Relaxed structures: I-42d MgGeP2(100) on P63mc ZnO(11-20)

1 cell of MgGeP2(100) on 2 of ZnO(11-20), with [010] along [1-100]; the film is strained by −1.7% and −2.6% in the plane and +2.2% along its normal. The learned potential PET-MAD placed the film on the substrate, for up to three pairs of terminations. DFT then relaxed up to 6 Å on each side of the interface, with the rest of the substrate held and the rest of the film rigid, and the same atoms of each slab alone.

The interface (14 Ge, 14 Mg, 56 O, 28 P and 56 Zn atoms), relaxed in r2SCAN+rVV10:
168
Lattice="0 5.5981 0 -10.4037 0 0 0 0 56" pbc="T T F"
O -7.161 0.98 6.8
O -1.96 0.98 6.8
O -9.762 4.628 6.803
O -4.56 4.628 6.803
Zn -5.339 0.711 7.046
Zn -0.137 0.711 7.046
Zn -7.939 4.895 7.048
Zn -2.737 4.895 7.048
O -9.773 1.843 8.422
O -4.571 1.843 8.422
Zn -7.803 1.911 8.371
Zn -2.601 1.911 8.371
Zn -5.202 3.692 8.369
Zn 0 3.692 8.369
O -7.171 3.761 8.42
O -1.97 3.761 8.42
O -7.186 0.95 10.018
O -1.984 0.95 10.018
O -9.786 4.651 10.019
O -4.584 4.651 10.019
Zn -5.211 0.916 10.052
Zn -0.009 0.916 10.052
Zn -7.811 4.683 10.053
Zn -2.61 4.683 10.053
O -9.776 1.866 11.641
Zn -7.801 1.866 11.641
O -4.574 1.866 11.641
Zn -2.599 1.866 11.641
Zn -10.402 3.732 11.641
O -7.175 3.732 11.641
Zn -5.2 3.732 11.641
O -1.974 3.732 11.641
Zn -10.402 0.933 13.257
O -7.175 0.933 13.257
Zn -5.2 0.933 13.257
O -1.974 0.933 13.257
O -9.776 4.665 13.257
Zn -7.801 4.665 13.257
O -4.574 4.665 13.257
Zn -2.599 4.665 13.257
O -9.776 1.866 14.873
Zn -7.801 1.866 14.873
O -4.574 1.866 14.873
Zn -2.599 1.866 14.873
Zn -10.402 3.732 14.873
O -7.175 3.732 14.873
Zn -5.2 3.732 14.873
O -1.974 3.732 14.873
Zn -10.402 0.933 16.489
O -7.175 0.933 16.489
Zn -5.2 0.933 16.489
O -1.974 0.933 16.489
O -9.776 4.665 16.489
Zn -7.801 4.665 16.489
O -4.574 4.665 16.489
Zn -2.599 4.665 16.489
O -9.776 1.866 18.105
Zn -7.801 1.866 18.105
O -4.574 1.866 18.105
Zn -2.599 1.866 18.105
Zn -10.402 3.732 18.105
O -7.175 3.732 18.105
Zn -5.2 3.732 18.105
O -1.974 3.732 18.105
Zn -10.402 0.933 19.721
O -7.175 0.933 19.721
Zn -5.2 0.933 19.721
O -1.974 0.933 19.721
O -9.776 4.665 19.721
Zn -7.801 4.665 19.721
O -4.574 4.665 19.721
Zn -2.599 4.665 19.721
O -9.776 1.866 21.337
Zn -7.801 1.866 21.337
O -4.574 1.866 21.337
Zn -2.599 1.866 21.337
Zn -10.402 3.732 21.337
O -7.175 3.732 21.337
Zn -5.2 3.732 21.337
O -1.974 3.732 21.337
O -7.146 0.826 22.834
Zn -5.184 0.905 22.922
Zn -0.019 0.928 22.93
O -1.988 0.937 22.969
Zn -7.838 4.604 22.954
O -4.574 4.634 22.984
O -9.825 4.658 23.004
Zn -2.607 4.654 22.969
Zn -7.869 1.649 24.449
O -7.23 3.473 24.391
O -4.511 1.879 24.531
Zn -2.554 1.931 24.546
O -9.841 1.888 24.561
Zn -5.28 3.713 24.607
Zn -10.395 3.781 24.682
O -1.972 3.807 24.652
O -7.341 0.318 25.765
Zn -5.466 0.916 25.909
Zn -10.245 0.943 26.189
Zn -7.802 4.053 26.207
O -4.567 4.775 26.171
Zn -2.631 4.81 26.209
O -1.873 1.068 26.268
O -9.821 4.647 26.393
O -6.414 2.571 26.841
O -9.139 2.05 27.544
Zn -7.444 1.093 27.6
Zn -2.631 2.1 27.608
Zn -5.229 3.729 27.786
O -2.164 3.99 27.96
Zn -0.312 4.562 28.203
O -4.073 2.377 28.82
P -9.565 2.679 28.99
P -6.535 5.175 28.98
Mg -2.909 3.697 29.807
Ge -0.193 0.792 29.994
Mg -5.033 1.234 30.073
Ge -7.892 3.871 30.253
P -1.489 2.205 31.361
P -9.272 5.215 31.492
P -6.549 2.536 31.561
P -3.916 5.189 31.652
Mg -7.885 1.006 33.021
Ge -2.662 1.004 32.957
Mg -0.194 3.708 32.972
Ge -5.268 3.828 32.97
P -3.958 2.416 34.244
P -6.562 5.064 34.449
P -1.372 5.38 34.448
P -9.169 2.424 34.634
Mg -5.255 1.028 35.918
Ge -0.075 1.022 35.913
Ge -7.861 3.824 35.914
Mg -2.68 3.821 35.919
P -9.169 5.223 37.197
P -1.36 2.265 37.385
P -6.574 2.581 37.384
P -3.968 5.223 37.57
Ge -5.276 3.821 38.849
Mg -7.882 1.022 38.855
Ge -2.659 1.025 38.851
Mg -0.053 3.827 38.855
P -3.967 2.424 40.134
P -6.562 5.064 40.322
P -1.372 5.38 40.321
P -9.169 2.424 40.507
Mg -5.255 1.028 41.791
Ge -0.075 1.022 41.786
Ge -7.861 3.824 41.787
Mg -2.68 3.821 41.792
P -9.169 5.223 43.07
P -1.36 2.265 43.258
P -6.574 2.581 43.257
P -3.968 5.223 43.443
Mg -0.163 3.973 44.623
Ge -2.659 0.993 44.746
Ge -5.266 3.829 44.723
Mg -7.889 1.003 44.769
P -3.951 2.42 46.06
P -9.293 2.59 46.171
P -6.516 4.971 46.285
P -1.302 5.498 46.286
Mg -1.944 3.34 47.282
Mg -5.72 1.336 47.515
Ge -0.18 1.429 47.725
Ge -8.073 3.86 47.652
P -8.87 0.343 48.984
P -7.45 2.032 49.191

The strained slab of I-42d MgGeP2(100) alone (14 Ge, 14 Mg and 28 P atoms), relaxed in r2SCAN+rVV10:
56
Lattice="0 5.5981 0 -10.4037 0 0 0 0 34.56" pbc="T T F"
P -7.455 0.028 6.961
P -8.865 1.731 7.162
Ge -0.182 0.608 8.426
Ge -8.054 3.797 8.498
Mg -5.732 0.699 8.638
Mg -1.966 4.287 8.789
P -1.303 2.157 9.841
P -6.53 2.652 9.88
P -9.285 5.066 9.974
P -3.948 5.204 10.064
Mg -7.887 1.029 11.371
Ge -2.656 1.048 11.364
Ge -5.244 3.794 11.406
Mg -0.164 3.668 11.503
P -3.937 2.413 12.687
P -6.551 5.061 12.874
P -1.362 5.377 12.874
P -9.159 2.42 13.06
Mg -5.245 1.024 14.344
Ge -0.064 1.018 14.339
Ge -7.851 3.821 14.34
Mg -2.67 3.818 14.345
P -9.158 5.22 15.623
P -1.349 2.262 15.811
P -6.564 2.578 15.81
P -3.957 5.219 15.996
Mg -7.872 1.019 17.281
Ge -2.649 1.022 17.276
Ge -5.266 3.817 17.275
Mg -0.043 3.823 17.281
P -3.957 2.421 18.56
P -6.551 5.061 18.747
P -1.362 5.377 18.747
P -9.159 2.42 18.933
Mg -5.245 1.024 20.217
Ge -0.064 1.018 20.212
Ge -7.851 3.821 20.213
Mg -2.67 3.818 20.218
P -9.158 5.22 21.496
P -1.349 2.262 21.684
P -6.564 2.578 21.683
P -3.957 5.219 21.869
Mg -0.153 3.969 23.049
Ge -5.255 3.825 23.149
Mg -7.879 0.999 23.195
Ge -2.649 0.989 23.172
P -3.941 2.417 24.486
P -9.283 2.586 24.597
P -6.505 4.967 24.71
P -1.292 5.494 24.712
Mg -1.934 3.337 25.707
Mg -5.71 1.333 25.941
Ge -8.062 3.856 26.078
Ge -0.169 1.426 26.151
P -8.86 0.339 27.409
P -7.44 2.029 27.617

The interface (14 Ge, 14 Mg, 56 O, 28 P and 56 Zn atoms), relaxed in r2SCAN+rVV10:
168
Lattice="0 5.5981 0 -10.4037 0 0 0 0 56" pbc="T T F"
O -7.161 0.98 6.674
O -1.96 0.98 6.674
O -9.762 4.628 6.677
O -4.56 4.628 6.677
Zn -5.339 0.711 6.92
Zn -0.137 0.711 6.92
Zn -7.939 4.895 6.922
Zn -2.737 4.895 6.922
Zn -7.803 1.911 8.245
Zn -2.601 1.911 8.245
Zn -5.202 3.692 8.243
Zn 0 3.692 8.243
O -9.773 1.843 8.296
O -4.571 1.843 8.296
O -7.171 3.761 8.295
O -1.97 3.761 8.295
O -7.186 0.95 9.892
Zn -5.211 0.916 9.926
O -1.984 0.95 9.892
Zn -0.009 0.916 9.926
O -9.786 4.651 9.893
Zn -7.811 4.683 9.927
O -4.584 4.651 9.893
Zn -2.61 4.683 9.927
O -9.776 1.866 11.515
Zn -7.801 1.866 11.515
O -4.574 1.866 11.515
Zn -2.599 1.866 11.515
Zn -10.402 3.732 11.515
O -7.175 3.732 11.515
Zn -5.2 3.732 11.515
O -1.974 3.732 11.515
Zn -10.402 0.933 13.131
O -7.175 0.933 13.131
Zn -5.2 0.933 13.131
O -1.974 0.933 13.131
O -9.776 4.665 13.131
Zn -7.801 4.665 13.131
O -4.574 4.665 13.131
Zn -2.599 4.665 13.131
O -9.776 1.866 14.747
Zn -7.801 1.866 14.747
O -4.574 1.866 14.747
Zn -2.599 1.866 14.747
Zn -10.402 3.732 14.747
O -7.175 3.732 14.747
Zn -5.2 3.732 14.747
O -1.974 3.732 14.747
Zn -10.402 0.933 16.363
O -7.175 0.933 16.363
Zn -5.2 0.933 16.363
O -1.974 0.933 16.363
O -9.776 4.665 16.363
Zn -7.801 4.665 16.363
O -4.574 4.665 16.363
Zn -2.599 4.665 16.363
O -9.776 1.866 17.979
Zn -7.801 1.866 17.979
O -4.574 1.866 17.979
Zn -2.599 1.866 17.979
Zn -10.402 3.732 17.979
O -7.175 3.732 17.979
Zn -5.2 3.732 17.979
O -1.974 3.732 17.979
Zn -10.402 0.933 19.595
O -7.175 0.933 19.595
Zn -5.2 0.933 19.595
O -1.974 0.933 19.595
O -9.776 4.665 19.595
Zn -7.801 4.665 19.595
O -4.574 4.665 19.595
Zn -2.599 4.665 19.595
O -9.776 1.866 21.211
Zn -7.801 1.866 21.211
O -4.574 1.866 21.211
Zn -2.599 1.866 21.211
Zn -10.402 3.732 21.211
O -7.175 3.732 21.211
Zn -5.2 3.732 21.211
O -1.974 3.732 21.211
Zn -10.39 0.928 22.824
O -7.2 0.926 22.843
Zn -5.226 0.936 22.808
O -1.957 0.958 22.825
O -9.771 4.661 22.821
O -4.579 4.686 22.795
Zn -2.611 4.704 22.782
Zn -7.795 4.645 22.857
O -4.584 1.927 24.349
O -9.742 1.849 24.45
Zn -2.626 1.945 24.401
Zn -10.4 3.695 24.395
Zn -5.262 3.758 24.393
O -1.967 3.796 24.417
Zn -7.763 1.834 24.499
O -7.235 3.729 24.523
Zn -2.765 4.872 25.825
O -4.698 4.803 25.922
Zn -10.319 0.881 26.02
O -1.871 1.029 25.974
O -9.776 4.586 26.038
O -7.148 0.895 26.117
Zn -5.152 1.091 26.075
Zn -7.768 4.598 26.233
O -4.327 2.222 27.35
Zn -2.452 1.993 27.621
Zn -0.255 3.915 27.551
O -2.215 4.215 27.624
Zn -5.22 3.928 27.669
O -9.434 1.152 27.823
Zn -7.388 1.644 27.9
O -7.267 3.71 27.967
P -0.065 2.05 28.79
P -3.26 4.874 28.801
Mg -8.457 3.827 29.695
Ge -6.007 1.332 29.96
Mg -1.579 0.634 30.318
Ge -4.157 3.316 30.313
P -5.209 5.171 31.276
P -7.586 2.257 31.46
P -10.138 5.021 31.519
P -2.55 2.418 31.704
Ge -8.923 0.946 32.847
Mg -3.911 0.824 33.03
Ge -1.105 3.73 32.954
Mg -6.396 3.776 33.004
P -10.211 2.308 34.209
P -2.451 5.006 34.422
P -7.665 5.322 34.421
P -5.059 2.365 34.607
Ge -6.367 0.963 35.886
Mg -1.144 0.969 35.892
Mg -8.973 3.763 35.892
Ge -3.75 3.766 35.887
P -5.058 5.165 37.17
P -7.653 2.207 37.358
P -2.463 2.523 37.358
P -10.26 5.164 37.543
Ge -8.952 0.967 38.824
Mg -3.771 0.964 38.829
Mg -6.346 3.768 38.828
Ge -1.166 3.762 38.822
P -10.26 2.366 40.107
P -2.451 5.006 40.295
P -7.665 5.322 40.294
P -5.059 2.365 40.48
Ge -6.367 0.963 41.759
Mg -1.144 0.969 41.764
Mg -8.973 3.763 41.765
Ge -3.75 3.766 41.76
P -5.058 5.165 43.043
P -7.653 2.207 43.231
P -2.463 2.523 43.23
P -10.26 5.164 43.416
Ge -8.949 0.975 44.711
Mg -3.891 1.07 44.666
Mg -6.401 3.789 44.725
Ge -1.171 3.776 44.698
P -10.344 2.278 46.024
P -2.507 5.121 46.042
P -7.659 5.371 46.276
P -5.211 2.368 46.466
Ge -3.503 3.576 47.402
Mg -9.423 4.053 47.526
Ge -5.836 0.455 47.593
Mg -1.32 0.901 47.873
P -2.163 3.077 49.128
P -0.617 4.552 49.342

The strained slab of I-42d MgGeP2(100) alone (14 Ge, 14 Mg and 28 P atoms), relaxed in r2SCAN+rVV10:
56
Lattice="0 5.5981 0 -10.4037 0 0 0 0 34.56" pbc="T T F"
P -0.518 2.993 6.794
P -2.042 4.5 6.959
Mg -1.267 1.063 8.3
Ge -5.738 1.532 8.578
Mg -9.326 3.565 8.585
Ge -3.344 4.103 8.728
P -5.186 5.149 9.619
P -7.624 2.176 9.827
P -2.507 2.456 10.068
P -10.312 5.292 10.094
Mg -3.89 0.884 11.431
Ge -8.917 0.998 11.39
Mg -6.393 3.771 11.388
Ge -1.139 3.78 11.415
P -10.209 2.404 12.691
P -2.439 5.04 12.875
P -7.654 5.356 12.874
P -5.047 2.4 13.06
Ge -6.356 0.998 14.339
Mg -1.133 1.004 14.345
Mg -8.962 3.797 14.345
Ge -3.739 3.801 14.341
P -5.046 5.199 15.624
P -7.641 2.241 15.811
P -2.452 2.557 15.811
P -10.249 5.199 15.996
Ge -8.941 1.002 17.277
Mg -3.76 0.998 17.282
Mg -6.335 3.803 17.281
Ge -1.154 3.797 17.276
P -10.248 2.401 18.56
P -2.439 5.04 18.748
P -7.654 5.356 18.747
P -5.047 2.4 18.933
Ge -6.356 0.998 20.212
Mg -1.133 1.004 20.218
Mg -8.962 3.797 20.218
Ge -3.739 3.801 20.213
P -5.046 5.199 21.497
P -7.641 2.241 21.684
P -2.452 2.557 21.684
P -10.249 5.199 21.869
Mg -3.879 1.105 23.119
Ge -8.938 1.009 23.165
Mg -6.39 3.823 23.179
Ge -1.16 3.81 23.151
P -10.333 2.313 24.477
P -2.496 5.156 24.495
P -7.648 5.406 24.729
P -5.199 2.402 24.919
Ge -3.492 3.611 25.855
Ge -5.825 0.489 26.046
Mg -9.412 4.087 25.979
Mg -1.309 0.936 26.326
P -2.152 3.112 27.581
P -0.606 4.586 27.795
